Relaxed point defects in CoNb2N3 (P-62m)

Each is one defect in a periodic cell, named by the atoms that it adds and removes. Nearby atoms may have rearranged, and its site needn't be the most stable one. Unless it was free, the lattice is the bulk crystal's, which may come from another functional.

Ta in place of one Co atom (Co15N48Nb32Ta, net moment 26.4 μB), relaxed in r2SCAN:
96
Lattice="5.1271 -8.8804 0 -10.2542 0 0 0 0 -11.4135" pbc="T T T"
N -0.967 -7.195 -11.406
N 4.127 -7.148 -11.41
N -3.526 -6.107 -11.41
N 1.588 -6.12 -11.406
N -5.748 -4.435 -11.406
N -0.62 -4.445 -11.406
N -3.54 -2.76 -11.406
N 1.601 -2.773 -11.41
N -6.094 -1.685 -11.406
N -1 -1.733 -11.41
N -8.254 0 -11.41
N -3.202 0 -11.41
Ta 0 0 -11.407
Nb -2.564 -7.386 -9.975
Nb 2.552 -7.408 -9.975
Nb -5.115 -5.913 -9.975
Nb 0 -5.92 -9.985
Nb -5.127 -2.96 -9.985
Nb 0.012 -2.967 -9.975
Nb -7.691 -1.494 -9.975
Nb -2.576 -1.473 -9.975
Co 0 0 -8.794
N -0.967 -7.195 -8.559
N 1.587 -6.12 -8.559
N -5.748 -4.434 -8.559
N -0.62 -4.446 -8.559
N -3.54 -2.76 -8.559
N -6.094 -1.686 -8.559
N 4.155 -7.196 -8.548
N -3.528 -6.11 -8.55
N 1.599 -2.77 -8.55
N -0.972 -1.684 -8.548
N -8.309 0 -8.548
N -3.199 0 -8.55
Co -2.56 -4.435 -8.38
Co 2.567 -4.446 -8.38
Co -5.133 0 -8.38
Nb -2.563 -7.406 -7.129
Nb 2.568 -7.397 -7.129
Nb -5.132 -5.922 -7.129
Nb 0 -5.92 -7.129
Nb -5.127 -2.96 -7.129
Nb -0.005 -2.958 -7.129
Nb -7.69 -1.475 -7.129
Nb -2.559 -1.483 -7.129
Co -2.562 -4.437 -5.88
Co 2.565 -4.443 -5.88
Co -5.131 0 -5.88
N -0.972 -7.202 -5.701
N 4.163 -7.21 -5.702
N -3.531 -6.116 -5.705
N 1.596 -6.121 -5.701
N -5.752 -4.442 -5.701
N -0.624 -4.438 -5.701
N -3.531 -2.76 -5.701
N 1.596 -2.764 -5.705
N -6.099 -1.678 -5.701
N -0.964 -1.67 -5.702
N -8.325 0 -5.702
N -3.192 0 -5.705
Co 0 0 -5.726
Nb -2.568 -7.399 -4.283
Nb 2.565 -7.405 -4.283
Nb -5.124 -5.923 -4.283
Nb 0 -5.92 -4.284
Nb -5.127 -2.96 -4.284
Nb 0.003 -2.957 -4.283
Nb -7.695 -1.481 -4.283
Nb -2.563 -1.476 -4.283
N -0.967 -7.195 -2.865
N 4.153 -7.194 -2.881
N -3.528 -6.11 -2.863
N 1.587 -6.12 -2.865
N -5.747 -4.435 -2.865
N -0.62 -4.446 -2.865
N -3.54 -2.76 -2.865
N 1.599 -2.77 -2.863
N -6.094 -1.686 -2.865
N -0.974 -1.687 -2.881
N -8.306 0 -2.881
N -3.199 0 -2.863
Co -2.56 -4.434 -2.677
Co 2.567 -4.446 -2.677
Co -5.134 0 -2.677
Co 0 0 -2.669
Nb -2.557 -7.393 -1.436
Nb 2.554 -7.398 -1.436
Nb -5.124 -5.911 -1.436
Nb 0 -5.92 -1.428
Nb -5.127 -2.96 -1.428
Nb 0.003 -2.969 -1.436
Nb -7.684 -1.487 -1.436
Nb -2.573 -1.482 -1.436
Co -2.56 -4.434 -0.176
Co 2.567 -4.446 -0.176
Co -5.134 0 -0.176
